Relaxed structures: Fm-3m Xe(111) on R-3m Sb2Te2Se(0001)

1 cell of Xe(111) on 1 of Sb2Te2Se(0001), with [01-1] along [1-210]; the film is strained by −3.0% and −3.0% in the plane and +1.7% along its normal. The learned potential PET-MAD placed the film on the substrate, for up to three pairs of terminations. DFT then relaxed up to 6 Å on each side of the interface, with the rest of the substrate held and the rest of the film rigid, and the same atoms of each slab alone.

The interface (Sb6Se3Te6Xe6), relaxed in r2SCAN+rVV10:
21
Lattice="4.1991 0 0 -2.0995 3.6365 0 0 0 64" pbc="T T F"
Te -2.095 3.635 7.413
Sb 2.103 1.214 9.136
Se 0.006 2.427 10.933
Sb 0 0 12.726
Te 2.099 1.212 14.461
Te 0 2.424 17.57
Sb 0 0 19.304
Se 2.099 1.212 21.086
Sb 0 2.424 22.867
Te 0 0 24.601
Te 2.099 1.212 27.71
Sb 0 2.424 29.445
Se 4.194 0.003 31.229
Sb 2.088 1.212 33.025
Te -0.01 2.426 34.752
Xe 2.07 3.623 38.479
Xe 2.032 1.156 42.112
Xe -0.099 2.366 45.74
Xe 2.001 3.579 49.335
Xe 1.986 1.167 52.955
Xe -0.087 2.345 56.587

The strained slab of Fm-3m Xe(111) alone (Xe6), relaxed in r2SCAN+rVV10:
6
Lattice="4.1991 0 0 -2.0995 3.6365 0 0 0 32" pbc="T T F"
Xe 1.989 3.566 6.947
Xe 2.002 1.164 10.582
Xe -0.099 2.366 14.206
Xe 2.001 3.579 17.8
Xe 1.986 1.167 21.421
Xe -0.087 2.345 25.053
